Relaxed crystal structures

BaLa2ThO6 (P-3m1), relaxed in r2SCAN:
{"group": "P-3m1", "cell": {"a": 3.939, "c": 12.576}, "sites": [["Ba", "1a", 0, 0, 0], ["Th", "1b", 0, 0, 0.5], ["La", "2d", "1/3", "2/3", 0.2472], ["O", "2d", "1/3", "2/3", 0.8753], ["O", "2c", 0, 0, 0.3028], ["O", "2d", "1/3", "2/3", 0.4373]]}

BaThO3 (Cmcm), relaxed in r2SCAN:
{"group": "Cmcm", "cell": {"a": 3.631, "b": 11.847, "c": 8.472}, "sites": [["Ba", "4c", 0, 0.2616, 0.25], ["Th", "4a", 0, 0, 0], ["O", "4c", 0, 0.9219, 0.25], ["O", "8f", 0, 0.6218, 0.0472]]}

BaThO3 (Pnma), relaxed in r2SCAN:
{"group": "Pnma", "cell": {"a": 6.429, "b": 3.714, "c": 14.424}, "sites": [["Ba", "4c", 0.3272, 0.25, 0.6994], ["Th", "4c", 0.2426, 0.25, 0.4535], ["O", "4c", 0.1314, 0.25, 0.0403], ["O", "4c", 0.347, 0.25, 0.3034], ["O", "4c", -0.024, 0.25, 0.5848]]}

CaSnO3 (Pnma), relaxed in r2SCAN:
{"group": "Pnma", "cell": {"a": 6.704, "b": 3.17, "c": 11.653}, "sites": [["Ca", "4c", 0.4074, 0.25, 0.7031], ["Sn", "4c", 0.2001, 0.25, 0.4583], ["O", "4c", 0.1623, 0.25, 0.0407], ["O", "4c", 0.3178, 0.25, 0.3002], ["O", "4c", -0.0085, 0.25, 0.5963]]}

Ba2La2Th2O9 (C2/m), relaxed in r2SCAN:
{"group": "C2/m", "cell": {"a": 13.735, "b": 4.088, "c": 9.677, "beta": 105.1}, "sites": [["Th", "4i", 0.6423, 0, 0.5405], ["La", "4i", 0.6901, 0, 0.1225], ["Ba", "4i", 0.9834, 0, 0.1929], ["O", "4i", 0.1803, 0, 0.3871], ["O", "4i", 0.8151, 0, -0.0164], ["O", "4i", 0.8344, 0, 0.3234], ["O", "4i", 0.4984, 0, 0.3613], ["O", "2b", 0, 0.5, 0]]}

Ba2La2Th2O9 (C2/m), relaxed in r2SCAN:
{"group": "C2/m", "cell": {"a": 14.203, "b": 4.004, "c": 11.556, "beta": 115.68}, "sites": [["La", "4i", 0.6357, 0, 0.6084], ["Th", "4i", 0.6872, 0, 0.0953], ["Ba", "4i", 1.0066, 0, 0.2229], ["O", "4i", 0.187, 0, 0.2173], ["O", "4i", 0.8238, 0, 0.0281], ["O", "4i", 0.8436, 0, 0.2881], ["O", "4i", 0.5292, 0, 0.385], ["O", "2b", 0, 0.5, 0]]}

BaThO3 (Pnma), relaxed in r2SCAN:
{"group": "Pnma", "cell": {"a": 10.044, "b": 3.742, "c": 9.233}, "sites": [["Th", "4c", 0.5073, 0.25, 0.1869], ["Ba", "4c", 0.6938, 0.75, 0.4861], ["O", "4c", 0.5913, 0.75, 0.0472], ["O", "4c", 0.7105, 0.25, 0.2843], ["O", "4c", 0.4642, 0.75, 0.3346]]}

Ba3Y2Th3O12 (P-3m1), relaxed in r2SCAN:
{"group": "P-3m1", "cell": {"a": 3.877, "c": 25.138}, "sites": [["Ba", "1a", 0, 0, 0], ["Ba", "2d", "1/3", "2/3", 0.1285], ["Y", "2d", "1/3", "2/3", 0.7522], ["Th", "2d", "1/3", "2/3", 0.3685], ["Th", "1b", 0, 0, 0.5], ["O", "2d", "1/3", "2/3", 0.9358], ["O", "2c", 0, 0, 0.1911], ["O", "2d", "1/3", "2/3", 0.27], ["O", "2d", "1/3", "2/3", 0.6639], ["O", "2c", 0, 0, 0.4018], ["O", "2d", "1/3", "2/3", 0.4667]]}

BaLa2ThO6 (P21/m), relaxed in r2SCAN:
{"group": "P2_1/m", "cell": {"a": 6.381, "b": 3.622, "c": 14.298, "beta": 89.91}, "sites": [["Th", "2e", 0.2448, 0.25, 0.45], ["La", "2e", 0.7454, 0.25, 0.0555], ["Ba", "2e", 0.3104, 0.25, 0.7011], ["La", "2e", 0.8054, 0.25, 0.8115], ["O", "2e", 0.1535, 0.25, 0.0528], ["O", "2e", 0.6296, 0.25, 0.4564], ["O", "2e", 0.3427, 0.25, 0.2932], ["O", "2e", 0.9073, 0.25, 0.2083], ["O", "2e", 0.9729, 0.25, 0.5826], ["O", "2e", 0.473, 0.25, 0.8863]]}
